Relaxed structures from a DFT study of an adlayer of Cp on Al/Co-terminated CoAl(110)

They can include metastable forms and reference structures, such as a clean host or a free molecule. Learned potentials proposed many of the starting structures, and made any amorphous part.

A slab (Al56C20Co56H20), relaxed in rev-vdW-DF2 with the first 56 atoms held:
152
Lattice="13.9062 0 0 -4.6354 11.472 0 0 0 25" pbc="T T F"
Al 0 0 6
Al 6.953 0 6
Co 4.635 0.819 6
Co 11.589 0.819 6
Al 2.318 1.639 6
Al 9.271 1.639 6
Co 0 2.458 6
Co 6.953 2.458 6
Al 4.635 3.278 6
Al 11.589 3.278 6
Co 2.318 4.097 6
Co 9.271 4.097 6
Al 0 4.917 6
Al 6.953 4.917 6
Co -2.318 5.736 6
Co 4.635 5.736 6
Al 2.318 6.555 6
Al 9.271 6.555 6
Co 0 7.375 6
Co 6.953 7.375 6
Al -2.318 8.194 6
Al 4.635 8.194 6
Co 2.318 9.014 6
Co 9.271 9.014 6
Al 0 9.833 6
Al 6.953 9.833 6
Co -2.318 10.653 6
Co 4.635 10.653 6
Al 3.477 0 8.007
Al 10.43 0 8.007
Co 1.159 0.819 8.007
Co 8.112 0.819 8.007
Al 5.794 1.639 8.007
Al 12.747 1.639 8.007
Co 3.477 2.458 8.007
Co 10.43 2.458 8.007
Al 1.159 3.278 8.007
Al 8.112 3.278 8.007
Co -1.159 4.097 8.007
Co 5.794 4.097 8.007
Al 3.477 4.917 8.007
Al 10.43 4.917 8.007
Co 1.159 5.736 8.007
Co 8.112 5.736 8.007
Al -1.159 6.555 8.007
Al 5.794 6.555 8.007
Co 3.477 7.375 8.007
Co 10.43 7.375 8.007
Al 1.159 8.194 8.007
Al 8.112 8.194 8.007
Co -1.159 9.014 8.007
Co 5.794 9.014 8.007
Al -3.477 9.833 8.007
Al 3.477 9.833 8.007
Co 1.159 10.653 8.007
Co 8.112 10.653 8.007
Co 4.65 0.811 9.98
Co 11.581 0.838 9.991
Al 2.315 1.644 9.962
Al 9.273 1.644 10.047
Co 6.966 2.446 9.984
Co -0.024 2.469 9.994
Al 4.631 3.281 9.989
Al 11.589 3.278 10.039
Co 2.306 4.114 9.988
Co 9.281 4.087 9.982
Al -0.006 4.907 10.049
Al 6.952 4.92 9.976
Co -2.317 5.733 10.004
Co 4.621 5.747 10.002
Al 2.319 6.552 10.028
Al 9.268 6.562 10.028
Co 0.005 7.376 9.999
Co 6.954 7.371 9.973
Al 4.636 8.186 10.039
Co 2.332 9.028 10.041
Co 9.293 8.998 10.032
Al 0.005 9.847 10.044
Al 6.951 9.829 9.968
Co -2.311 10.626 10.019
Co 4.616 10.659 10.03
Al 9.267 11.469 10
Al 6.959 0.005 10.065
Al -2.315 8.197 10.063
Co 1.187 0.889 11.872
Co 3.428 2.434 11.884
Co 5.82 4.121 11.885
Co 8.054 5.704 11.923
Co 5.88 9.026 11.908
Co 8.036 10.626 11.884
Al 3.46 0.018 12.024
Al 10.426 0.017 12.049
Al 5.744 1.712 12.024
Al 1.137 3.295 12.048
Al 10.363 4.965 12.001
Co 1.183 5.754 12.03
Al -1.135 6.536 12.011
Al 1.155 8.251 11.994
Co 8.116 0.849 12.066
Al 12.786 1.565 12.096
Co 10.449 2.496 12.056
Al 8.092 3.292 12.052
Co -1.221 4.08 12.081
Al 3.52 4.824 12.098
Al 5.789 6.565 12.075
Co 3.439 7.303 12.05
Co 10.468 7.371 12.091
Al 8.122 8.154 12.078
Co -1.15 9.015 12.078
Al 3.559 9.767 12.146
Al -3.55 9.939 12.115
Co 1.162 10.739 12.094
C 11.291 3.775 13.849
C 6.028 0.335 13.933
C 2.343 7.167 13.863
C 8.377 0.118 14.023
C 7.316 1.094 13.953
C 1.594 5.899 14.047
C -2.485 7.276 13.952
C 10.241 8.112 14.042
C -1.289 8.179 13.959
C -1.777 9.537 14.028
C 1.703 10.398 14.044
C 10.748 2.429 14.085
C -1.172 3.745 14.111
C 3.759 6.895 14.091
C -3.253 9.53 14.149
H 10.685 4.62 14.213
C 3.175 10.231 14.151
H 1.905 8.08 14.277
H 5.137 0.757 14.41
H 7.371 2.075 14.437
H 9.341 0.338 14.483
H 9.76 2.319 14.54
C 2.584 4.932 14.517
C 3.842 5.501 14.532
H -2.433 6.325 14.49
H 4.454 7.644 14.473
H 9.333 7.76 14.536
H -0.38 7.871 14.485
H -1.195 10.338 14.493
C 11.872 1.631 14.57
C -0.883 2.39 14.581
H -0.654 4.595 14.556
H 0.625 5.936 14.556
H 1.018 9.74 14.585
H 2.361 3.897 14.783
H 4.766 4.995 14.812
H -3.755 10.207 14.844
H 11.812 0.577 14.851
H 0.107 2.034 14.87
H 3.594 9.556 14.905

A slab (Al56C20Co56H20), relaxed in rev-vdW-DF2 with the first 56 atoms held:
152
Lattice="13.9062 0 0 -4.6354 11.472 0 0 0 25" pbc="T T F"
Al 0 0 6
Al 6.953 0 6
Co 4.635 0.819 6
Co 11.589 0.819 6
Al 2.318 1.639 6
Al 9.271 1.639 6
Co 0 2.458 6
Co 6.953 2.458 6
Al 4.635 3.278 6
Al 11.589 3.278 6
Co 2.318 4.097 6
Co 9.271 4.097 6
Al 0 4.917 6
Al 6.953 4.917 6
Co -2.318 5.736 6
Co 4.635 5.736 6
Al 2.318 6.555 6
Al 9.271 6.555 6
Co 0 7.375 6
Co 6.953 7.375 6
Al -2.318 8.194 6
Al 4.635 8.194 6
Co 2.318 9.014 6
Co 9.271 9.014 6
Al 0 9.833 6
Al 6.953 9.833 6
Co -2.318 10.653 6
Co 4.635 10.653 6
Al 3.477 0 8.007
Al 10.43 0 8.007
Co 1.159 0.819 8.007
Co 8.112 0.819 8.007
Al 5.794 1.639 8.007
Al 12.747 1.639 8.007
Co 3.477 2.458 8.007
Co 10.43 2.458 8.007
Al 1.159 3.278 8.007
Al 8.112 3.278 8.007
Co -1.159 4.097 8.007
Co 5.794 4.097 8.007
Al 3.477 4.917 8.007
Al 10.43 4.917 8.007
Co 1.159 5.736 8.007
Co 8.112 5.736 8.007
Al -1.159 6.555 8.007
Al 5.794 6.555 8.007
Co 3.477 7.375 8.007
Co 10.43 7.375 8.007
Al 1.159 8.194 8.007
Al 8.112 8.194 8.007
Co -1.159 9.014 8.007
Co 5.794 9.014 8.007
Al -3.477 9.833 8.007
Al 3.477 9.833 8.007
Co 1.159 10.653 8.007
Co 8.112 10.653 8.007
Al 0.003 0.004 9.994
Co 4.647 0.813 9.992
Co 11.585 0.84 9.985
Al 2.326 1.649 9.97
Co -0.012 2.472 9.995
Al 4.634 3.284 10.031
Al 11.596 3.281 10.029
Co 2.317 4.097 9.969
Al 0.004 4.91 10.022
Co -2.314 5.737 10
Co 4.643 5.718 9.988
Al 2.313 6.548 9.979
Al 9.271 6.563 10.036
Co -0.012 7.382 9.981
Co 6.965 7.358 9.974
Al 4.635 8.193 9.982
Co 2.301 9.032 10.009
Co 9.301 9.005 10.015
Al -0.006 9.832 10.041
Al 6.953 9.836 9.958
Co -2.307 10.633 10.018
Co 4.614 10.669 10.006
Al 2.312 11.469 10.048
Al 9.272 1.64 10.073
Co 6.963 2.465 10.061
Co 9.26 4.087 10.055
Al 6.956 4.91 10.071
Al -2.317 8.2 10.055
Co 1.202 0.893 11.868
Co 3.426 2.437 11.927
Co 1.185 5.762 11.92
Co 3.465 7.316 11.877
Co 5.858 9.02 11.868
Co 8.043 10.642 11.873
Al 3.472 0.013 12.045
Al 10.428 0.007 12.034
Al 5.748 1.661 12.04
Al 10.408 4.967 11.99
Al -1.121 6.547 12.017
Al 5.766 6.6 12.002
Al 1.165 8.179 12.026
Al 8.121 8.216 12.014
Co 8.067 0.738 12.074
Al 12.816 1.569 12.083
Co 10.531 2.48 12.054
Al 1.155 3.312 12.079
Co -1.174 4.113 12.055
Co 5.775 4.123 12.093
Al 3.452 4.894 12.07
Co 8.089 5.789 12.074
Co 10.462 7.392 12.08
Co -1.169 9.002 12.071
Al 3.547 9.727 12.052
Al -3.544 9.951 12.111
Co 1.15 10.645 12.064
Al 8.161 3.198 12.193
C 11.327 3.707 13.827
C 5.876 5.177 13.93
C 7.074 6.075 13.908
C -1.331 8.128 13.95
C 7.221 0.749 13.956
C 8.248 5.243 14.032
C -2.556 7.267 13.953
C 10.204 8.149 14.024
C -1.765 9.506 14.022
C 1.73 10.011 13.995
C 3.705 11.305 13.994
C 1.338 11.403 13.964
C 10.915 2.312 14.065
C -1.127 3.805 14.088
C 6.353 3.824 14.068
C -3.241 9.551 14.141
C 3.202 9.918 14.109
C 7.837 3.826 14.171
H 10.676 4.493 14.232
H 4.944 5.508 14.396
H 7.018 7.072 14.357
H 9.291 0.097 14.465
H 5.083 0.299 14.484
C 12.114 1.619 14.543
H 7.261 1.672 14.526
H 9.946 2.087 14.512
H -0.682 4.699 14.533
H -2.535 6.315 14.491
H -0.424 7.777 14.453
H 9.271 7.843 14.505
H 1.101 9.248 14.461
H -1.155 10.274 14.504
C -0.72 2.486 14.56
H 5.741 3.082 14.585
H 9.125 5.622 14.563
H 12.146 0.566 14.827
H 0.299 2.223 14.848
H 3.68 9.195 14.771
H -3.721 10.238 14.843
H 8.312 3.242 14.971

A slab (Al56C25Co56H25), relaxed in rev-vdW-DF2 with the first 56 atoms held:
162
Lattice="13.9062 0 0 -4.6354 11.472 0 0 0 25" pbc="T T F"
Al 0 0 6
Al 6.953 0 6
Co 4.635 0.819 6
Co 11.589 0.819 6
Al 2.318 1.639 6
Al 9.271 1.639 6
Co 0 2.458 6
Co 6.953 2.458 6
Al 4.635 3.278 6
Al 11.589 3.278 6
Co 2.318 4.097 6
Co 9.271 4.097 6
Al 0 4.917 6
Al 6.953 4.917 6
Co -2.318 5.736 6
Co 4.635 5.736 6
Al 2.318 6.555 6
Al 9.271 6.555 6
Co 0 7.375 6
Co 6.953 7.375 6
Al -2.318 8.194 6
Al 4.635 8.194 6
Co 2.318 9.014 6
Co 9.271 9.014 6
Al 0 9.833 6
Al 6.953 9.833 6
Co -2.318 10.653 6
Co 4.635 10.653 6
Al 3.477 0 8.007
Al 10.43 0 8.007
Co 1.159 0.819 8.007
Co 8.112 0.819 8.007
Al 5.794 1.639 8.007
Al 12.747 1.639 8.007
Co 3.477 2.458 8.007
Co 10.43 2.458 8.007
Al 1.159 3.278 8.007
Al 8.112 3.278 8.007
Co -1.159 4.097 8.007
Co 5.794 4.097 8.007
Al 3.477 4.917 8.007
Al 10.43 4.917 8.007
Co 1.159 5.736 8.007
Co 8.112 5.736 8.007
Al -1.159 6.555 8.007
Al 5.794 6.555 8.007
Co 3.477 7.375 8.007
Co 10.43 7.375 8.007
Al 1.159 8.194 8.007
Al 8.112 8.194 8.007
Co -1.159 9.014 8.007
Co 5.794 9.014 8.007
Al -3.477 9.833 8.007
Al 3.477 9.833 8.007
Co 1.159 10.653 8.007
Co 8.112 10.653 8.007
Al 6.954 0.001 10.047
Co 4.657 0.816 9.978
Co 11.585 0.834 9.985
Al 2.324 1.641 9.952
Co -0.019 2.456 9.975
Co 6.973 2.476 10.043
Al 4.65 3.284 10.024
Al 11.588 3.269 10.013
Co 2.316 4.113 10.014
Co 9.268 4.094 10.045
Al -0.015 4.893 10.008
Al 6.971 4.928 10.046
Co -2.315 5.733 9.99
Co 4.626 5.73 10.03
Al 2.303 6.541 10.042
Al 9.284 6.574 10.015
Co -0.005 7.374 10.008
Co 6.954 7.363 9.978
Al -2.314 8.202 10.044
Al 4.616 8.188 10.033
Co 2.314 9.016 10.041
Co 9.295 9.003 10.004
Al 0 9.845 10.031
Al 6.943 9.833 9.951
Co -2.309 10.628 10.01
Co 4.607 10.658 10.016
Al 9.269 11.469 9.984
Al 9.279 1.639 10.053
Co 1.198 0.876 11.857
Co 3.436 2.382 11.884
Co 5.875 9.044 11.885
Co 8.037 10.631 11.862
Al 3.468 0.003 12.019
Al 10.431 0.005 12.043
Co 8.114 0.773 12.043
Al 5.764 1.684 12.018
Co 10.525 2.466 12.048
Al 1.145 3.249 12.014
Co -1.205 4.058 12.023
Al 10.418 4.95 11.982
Co 1.078 5.645 12.009
Co 8.173 5.818 12.023
Al -1.159 6.532 11.991
Al 5.754 6.62 12.002
Al 1.116 8.244 12.008
Al 8.12 8.213 12.011
Al 12.816 1.551 12.077
Co 5.888 4.152 12.057
Al 3.534 4.802 12.089
Co 3.344 7.298 12.084
Co 10.496 7.403 12.079
Co -1.17 9.033 12.062
Al 3.556 9.743 12.119
Al -3.558 9.936 12.065
Co 1.15 10.712 12.072
Al 8.181 3.206 12.177
C 11.236 3.585 13.823
C 6.115 5.313 13.83
C 6.014 0.25 13.915
C 7.327 0.954 13.92
C 1.014 6.186 13.919
C 7.328 6.18 13.854
C 2.065 7.231 13.862
C -1.218 3.686 14.047
C 6.548 3.942 14.005
C 1.69 4.921 13.953
C 8.472 5.318 13.985
C 3.358 6.582 14.005
C -2.48 7.383 13.955
C 10.216 8.186 14.002
C -1.322 8.332 13.966
C -1.856 9.669 14.003
C 1.639 10.308 14.028
C 3.716 11.414 14
C 10.835 2.196 14.069
C 8.027 3.918 14.15
C 3.135 5.118 14.113
C -3.324 9.618 14.114
C 3.1 10.091 14.144
H 10.609 4.378 14.238
H 7.272 7.176 14.31
H 5.143 0.702 14.403
H 1.228 4.02 14.361
H 5.245 5.637 14.383
H 0.073 6.345 14.445
H 1.91 8.152 14.417
H -1.3 10.501 14.446
H 9.324 0.123 14.46
C 12.032 1.505 14.542
H 7.437 1.88 14.468
H 9.862 1.963 14.496
C -0.801 2.37 14.534
H -0.808 4.58 14.522
H 9.364 5.688 14.493
H -2.412 6.438 14.508
H 9.309 7.831 14.496
H -0.417 8.097 14.526
H 0.916 9.676 14.544
H 5.916 3.25 14.567
H 4.141 7.092 14.57
H 12.07 0.452 14.825
H 0.219 2.098 14.814
H 3.682 4.49 14.822
H 3.527 9.369 14.846
H -3.866 10.293 14.778
H 8.48 3.341 14.966

A slab (Al56C25Co56H25), relaxed in rev-vdW-DF2 with the first 56 atoms held:
162
Lattice="13.9062 0 0 -4.6354 11.472 0 0 0 25" pbc="T T F"
Al 0 0 6
Al 6.953 0 6
Co 4.635 0.819 6
Co 11.589 0.819 6
Al 2.318 1.639 6
Al 9.271 1.639 6
Co 0 2.458 6
Co 6.953 2.458 6
Al 4.635 3.278 6
Al 11.589 3.278 6
Co 2.318 4.097 6
Co 9.271 4.097 6
Al 0 4.917 6
Al 6.953 4.917 6
Co -2.318 5.736 6
Co 4.635 5.736 6
Al 2.318 6.555 6
Al 9.271 6.555 6
Co 0 7.375 6
Co 6.953 7.375 6
Al -2.318 8.194 6
Al 4.635 8.194 6
Co 2.318 9.014 6
Co 9.271 9.014 6
Al 0 9.833 6
Al 6.953 9.833 6
Co -2.318 10.653 6
Co 4.635 10.653 6
Al 3.477 0 8.007
Al 10.43 0 8.007
Co 1.159 0.819 8.007
Co 8.112 0.819 8.007
Al 5.794 1.639 8.007
Al 12.747 1.639 8.007
Co 3.477 2.458 8.007
Co 10.43 2.458 8.007
Al 1.159 3.278 8.007
Al 8.112 3.278 8.007
Co -1.159 4.097 8.007
Co 5.794 4.097 8.007
Al 3.477 4.917 8.007
Al 10.43 4.917 8.007
Co 1.159 5.736 8.007
Co 8.112 5.736 8.007
Al -1.159 6.555 8.007
Al 5.794 6.555 8.007
Co 3.477 7.375 8.007
Co 10.43 7.375 8.007
Al 1.159 8.194 8.007
Al 8.112 8.194 8.007
Co -1.159 9.014 8.007
Co 5.794 9.014 8.007
Al -3.477 9.833 8.007
Al 3.477 9.833 8.007
Co 1.159 10.653 8.007
Co 8.112 10.653 8.007
Al 6.943 9.831 9.949
Co 4.652 0.822 9.984
Co 11.583 0.832 9.984
Al 2.325 1.649 9.956
Co -0.012 2.463 9.982
Al 4.644 3.29 10.033
Al 11.593 3.269 10.016
Co 2.311 4.118 9.993
Co 9.268 4.087 10.044
Al -0.01 4.9 10.024
Co -2.314 5.73 9.988
Co 4.629 5.726 10.012
Al 2.311 6.548 10.022
Al 9.286 6.572 10.011
Co -0.006 7.378 9.985
Co 6.958 7.36 9.977
Al -2.315 8.204 10.043
Al 4.619 8.183 10.035
Co 2.322 9.016 10.043
Co 9.298 9.005 10.01
Al -0.004 9.849 10.027
Co -2.312 10.631 10.014
Co 4.603 10.654 10.018
Al -4.635 11.47 9.989
Al 6.949 0.001 10.05
Al 9.274 1.635 10.058
Co 6.968 2.475 10.052
Al 6.965 4.922 10.055
Co 1.208 0.889 11.857
Co 3.414 2.422 11.906
Co 5.88 9.042 11.883
Co 8.029 10.62 11.86
Al 3.463 0.012 12.025
Al 10.418 0.002 12.041
Al 5.745 1.697 12.032
Co 10.525 2.46 12.044
Al 1.141 3.288 12.041
Co -1.198 4.055 12.042
Al 10.426 4.944 11.98
Co 1.099 5.74 11.998
Co 8.192 5.807 12.011
Al -1.166 6.537 11.979
Al 5.752 6.622 11.991
Al 1.118 8.248 11.973
Al 8.122 8.206 12.018
Co 8.089 0.767 12.051
Al 12.82 1.542 12.06
Co 5.854 4.183 12.096
Al 3.491 4.815 12.099
Co 3.364 7.228 12.082
Co 10.485 7.4 12.067
Co -1.165 9.022 12.059
Al 3.561 9.722 12.127
Al -3.558 9.949 12.102
Co 1.135 10.702 12.067
Al 8.174 3.204 12.18
C 11.314 3.562 13.831
C 6.187 5.397 13.836
C 7.432 6.203 13.848
C 2.014 7.077 13.806
C 5.963 0.201 13.917
C 7.261 0.933 13.922
C -2.48 7.313 13.932
C -1.293 8.225 13.944
C 6.542 4.005 14.037
C 8.532 5.287 13.969
C 1.143 5.906 14.025
C 10.242 8.15 14.005
C -1.787 9.58 14.012
C 1.616 10.262 14.017
C 3.673 11.413 13.996
C 10.852 2.184 14.055
C -1.136 3.593 14.051
C 3.378 6.681 14.145
C -3.257 9.568 14.132
C 3.082 10.068 14.134
C 8.022 3.909 14.152
H 1.659 8.035 14.195
H 10.723 4.37 14.268
H 5.335 5.819 14.347
H 7.414 7.199 14.306
H 5.084 0.637 14.407
H 0.134 6.054 14.414
H 9.27 0.143 14.471
C 12.021 1.435 14.51
H 7.349 1.864 14.468
H 9.875 1.99 14.492
C -0.772 2.249 14.505
H -0.682 4.45 14.545
H 9.444 5.618 14.468
H -2.427 6.362 14.477
H 4.099 7.396 14.544
H 9.333 7.811 14.506
H -0.39 7.931 14.483
H 0.911 9.62 14.547
H -1.206 10.384 14.473
H 5.888 3.35 14.617
C 1.976 4.881 14.609
C 3.278 5.316 14.682
H 12.014 0.376 14.774
H 0.237 1.933 14.771
H -3.77 10.239 14.826
H 1.629 3.899 14.933
H 3.495 9.375 14.874
H 8.456 3.321 14.971
H 4.082 4.727 15.115

A slab (Al56C25Co56H25), relaxed in rev-vdW-DF2 with the first 56 atoms held:
162
Lattice="13.9062 0 0 -4.6354 11.472 0 0 0 25" pbc="T T F"
Al 0 0 6
Al 6.953 0 6
Co 4.635 0.819 6
Co 11.589 0.819 6
Al 2.318 1.639 6
Al 9.271 1.639 6
Co 0 2.458 6
Co 6.953 2.458 6
Al 4.635 3.278 6
Al 11.589 3.278 6
Co 2.318 4.097 6
Co 9.271 4.097 6
Al 0 4.917 6
Al 6.953 4.917 6
Co -2.318 5.736 6
Co 4.635 5.736 6
Al 2.318 6.555 6
Al 9.271 6.555 6
Co 0 7.375 6
Co 6.953 7.375 6
Al -2.318 8.194 6
Al 4.635 8.194 6
Co 2.318 9.014 6
Co 9.271 9.014 6
Al 0 9.833 6
Al 6.953 9.833 6
Co -2.318 10.653 6
Co 4.635 10.653 6
Al 3.477 0 8.007
Al 10.43 0 8.007
Co 1.159 0.819 8.007
Co 8.112 0.819 8.007
Al 5.794 1.639 8.007
Al 12.747 1.639 8.007
Co 3.477 2.458 8.007
Co 10.43 2.458 8.007
Al 1.159 3.278 8.007
Al 8.112 3.278 8.007
Co -1.159 4.097 8.007
Co 5.794 4.097 8.007
Al 3.477 4.917 8.007
Al 10.43 4.917 8.007
Co 1.159 5.736 8.007
Co 8.112 5.736 8.007
Al -1.159 6.555 8.007
Al 5.794 6.555 8.007
Co 3.477 7.375 8.007
Co 10.43 7.375 8.007
Al 1.159 8.194 8.007
Al 8.112 8.194 8.007
Co -1.159 9.014 8.007
Co 5.794 9.014 8.007
Al -3.477 9.833 8.007
Al 3.477 9.833 8.007
Co 1.159 10.653 8.007
Co 8.112 10.653 8.007
Co 11.552 0.811 9.927
Co 0.018 2.488 9.924
Co 4.644 0.82 9.993
Al 2.317 1.644 9.993
Al 4.649 3.287 10.036
Al 11.582 3.285 9.988
Co 2.322 4.118 9.995
Co 9.271 4.082 10.046
Al -0.006 4.917 10.027
Co -2.311 5.734 9.992
Co 4.639 5.722 10.009
Al 2.313 6.545 10.02
Al 9.288 6.575 10.012
Co -0.006 7.374 9.989
Co 6.965 7.364 9.986
Al -2.319 8.209 10.048
Al 4.624 8.18 10.034
Co 2.321 9.009 10.045
Co 9.279 9.023 10.044
Al -0.012 9.845 10.026
Al 6.952 9.836 9.988
Co 4.601 10.647 10.018
Co -2.326 10.654 10.046
Al -4.625 11.455 9.993
Al 2.306 11.465 10.048
Al 9.262 1.633 10.056
Co 6.967 2.467 10.05
Al 6.969 4.919 10.052
Al 12.788 1.591 11.714
Co 3.425 2.439 11.923
Co 5.859 9.036 11.904
Al 3.45 0.027 12.042
Al 10.4 0.009 12.007
Co 1.121 0.891 11.979
Al 5.754 1.69 12.034
Co 10.557 2.452 12.048
Al 1.142 3.312 12.004
Co -1.198 4.034 12.031
Al 10.433 4.943 11.976
Co 1.106 5.759 12.03
Co 8.207 5.793 12.005
Al -1.172 6.535 11.993
Al 5.763 6.614 11.996
Al 1.113 8.231 11.974
Al 8.108 8.217 12.045
Co 8.059 10.708 11.989
Co 8.062 0.746 12.057
Co 5.885 4.182 12.104
Al 3.523 4.822 12.096
Co 3.386 7.221 12.063
Co 10.471 7.402 12.065
Co -1.167 9.019 12.062
Al 3.546 9.713 12.132
Al -3.535 9.917 12.142
Co 1.117 10.671 12.057
Al 8.193 3.183 12.152
C 12.505 0.661 13.662
C -0.168 1.56 13.653
C -0.672 3.008 13.75
C 11.291 1.588 13.758
C 11.761 2.982 13.838
C 1.949 6.931 13.801
C 5.882 0.109 13.915
C 7.154 0.885 13.907
C 8.642 5.174 13.946
C 6.299 5.385 13.851
C 7.572 6.14 13.87
C -2.48 7.262 13.924
C -1.278 8.153 13.932
C 6.597 3.975 14.038
C 10.257 8.115 14.026
C -1.753 9.517 14.032
C 1.587 10.182 14.007
C 3.602 11.401 13.988
C 8.077 3.818 14.135
C 1.167 5.71 14.071
C 3.359 6.633 14.101
C 3.057 10.034 14.135
H 1.555 7.874 14.19
C -3.222 9.523 14.166
H 0.644 1.26 14.328
H 4.991 0.521 14.405
H 9.599 5.43 14.41
H 0.137 5.758 14.436
H 5.461 5.845 14.364
H -2.435 6.299 14.448
H 7.586 7.125 14.35
H 7.909 11.28 14.353
H 9.172 0.168 14.495
H 10.508 1.3 14.468
H 7.215 1.813 14.464
H -0.157 3.653 14.465
H 11.255 3.678 14.512
H 4.023 7.397 14.513
H -0.38 7.828 14.461
H 9.354 7.776 14.533
H 0.903 9.51 14.528
H -1.154 10.3 14.504
H 5.923 3.343 14.62
C 2.089 4.757 14.644
C 3.36 5.274 14.66
H 8.516 3.182 14.914
H 3.481 9.368 14.893
H -3.716 10.188 14.881
H 1.833 3.757 14.998
H 4.21 4.745 15.083

A slab (Al56C25Co56H25), relaxed in rev-vdW-DF2 with the first 56 atoms held:
162
Lattice="13.9062 0 0 -4.6354 11.472 0 0 0 25" pbc="T T F"
Al 0 0 6
Al 6.953 0 6
Co 4.635 0.819 6
Co 11.589 0.819 6
Al 2.318 1.639 6
Al 9.271 1.639 6
Co 0 2.458 6
Co 6.953 2.458 6
Al 4.635 3.278 6
Al 11.589 3.278 6
Co 2.318 4.097 6
Co 9.271 4.097 6
Al 0 4.917 6
Al 6.953 4.917 6
Co -2.318 5.736 6
Co 4.635 5.736 6
Al 2.318 6.555 6
Al 9.271 6.555 6
Co 0 7.375 6
Co 6.953 7.375 6
Al -2.318 8.194 6
Al 4.635 8.194 6
Co 2.318 9.014 6
Co 9.271 9.014 6
Al 0 9.833 6
Al 6.953 9.833 6
Co -2.318 10.653 6
Co 4.635 10.653 6
Al 3.477 0 8.007
Al 10.43 0 8.007
Co 1.159 0.819 8.007
Co 8.112 0.819 8.007
Al 5.794 1.639 8.007
Al 12.747 1.639 8.007
Co 3.477 2.458 8.007
Co 10.43 2.458 8.007
Al 1.159 3.278 8.007
Al 8.112 3.278 8.007
Co -1.159 4.097 8.007
Co 5.794 4.097 8.007
Al 3.477 4.917 8.007
Al 10.43 4.917 8.007
Co 1.159 5.736 8.007
Co 8.112 5.736 8.007
Al -1.159 6.555 8.007
Al 5.794 6.555 8.007
Co 3.477 7.375 8.007
Co 10.43 7.375 8.007
Al 1.159 8.194 8.007
Al 8.112 8.194 8.007
Co -1.159 9.014 8.007
Co 5.794 9.014 8.007
Al -3.477 9.833 8.007
Al 3.477 9.833 8.007
Co 1.159 10.653 8.007
Co 8.112 10.653 8.007
Al 0.017 0.008 10.043
Co 4.635 0.821 10.01
Co 11.588 0.838 9.983
Al 2.326 1.643 10.029
Co 0.003 2.455 9.999
Al 4.628 3.278 10.047
Al 11.592 3.275 10.022
Co 2.322 4.082 9.972
Co 9.251 4.082 10.042
Al -0.009 4.919 10.008
Co 4.646 5.721 9.974
Co 11.584 5.727 9.993
Al 2.315 6.557 9.966
Al 9.26 6.558 10.026
Co -0.018 7.383 9.974
Co 6.962 7.361 9.97
Al 4.638 8.197 9.976
Co 2.303 9.035 10.002
Co 9.305 9.011 10.025
Al -0.009 9.824 10.035
Al 6.962 9.84 9.959
Co -2.318 10.644 10.042
Co 4.622 10.671 10.001
Al 2.313 11.469 10.04
Al 9.269 1.635 10.065
Co 6.957 2.461 10.056
Al 6.952 4.91 10.058
Al -2.325 8.192 10.052
Co 1.197 5.782 11.893
Co 3.469 7.337 11.871
Co 5.867 9.026 11.861
Co 8.036 10.633 11.899
Al 10.433 0.006 12.049
Al 5.759 1.652 12.041
Co 10.514 2.46 12.04
Al 1.105 3.38 11.967
Al 3.462 4.944 12.007
Al 10.383 4.946 11.971
Al -1.121 6.517 12.001
Al 5.761 6.607 11.994
Al 1.166 8.184 12.012
Al 8.122 8.212 12.019
Al 3.557 9.735 12.025
Co 1.163 10.634 12.049
Al -1.129 11.429 12.032
Co 8.07 0.725 12.068
Co 1.27 0.909 12.068
Al 12.795 1.569 12.05
Co 3.45 2.454 12.086
Co -1.196 4.074 12.055
Co 5.774 4.121 12.063
Co 8.061 5.786 12.066
Co 10.431 7.343 12.054
Co -1.182 8.954 12.062
Al 8.142 3.194 12.176
Al -3.543 9.941 12.16
C 1.929 2.346 13.708
C 11.106 3.679 13.755
C 5.83 5.116 13.911
C 7.002 6.048 13.894
C -2.602 7.091 13.915
C -1.358 7.926 13.905
C 7.266 0.684 13.965
H 1.228 3.171 13.965
C 6.353 3.778 14.03
C 8.2 5.249 14.021
C 10.182 7.994 14.015
C -1.764 9.309 14.016
C 1.767 9.948 13.98
C 3.743 11.233 13.991
C 1.385 11.338 13.955
C 10.739 2.288 14.075
C -1.377 3.863 14.135
H 10.405 4.446 14.114
C -3.239 9.376 14.148
C 3.235 9.849 14.093
C 1.553 1.01 14.213
C 3.292 2.618 14.2
C 7.831 3.821 14.153
H 6.921 7.041 14.348
H 9.339 0.009 14.447
H 0.521 0.709 14.38
H 9.738 2.04 14.421
H 3.61 3.643 14.405
H 4.892 5.426 14.383
H 11.31 6.127 14.426
H -0.452 7.558 14.401
H 1.13 9.182 14.432
H 5.118 0.222 14.453
H 7.308 1.603 14.547
H 5.771 3 14.521
H -1.016 4.817 14.528
H 9.244 7.703 14.494
H -1.12 10.037 14.506
H 9.056 5.652 14.566
H 3.724 9.104 14.721
C 11.887 1.718 14.768
C -1.012 2.647 14.843
H -3.713 10.038 14.875
H 8.302 3.255 14.968
C 2.573 0.649 15.166
H 11.913 0.713 15.193
C 3.578 1.593 15.17
H -0.078 2.507 15.38
H -2.121 11.269 15.84
H 4.424 1.61 15.859
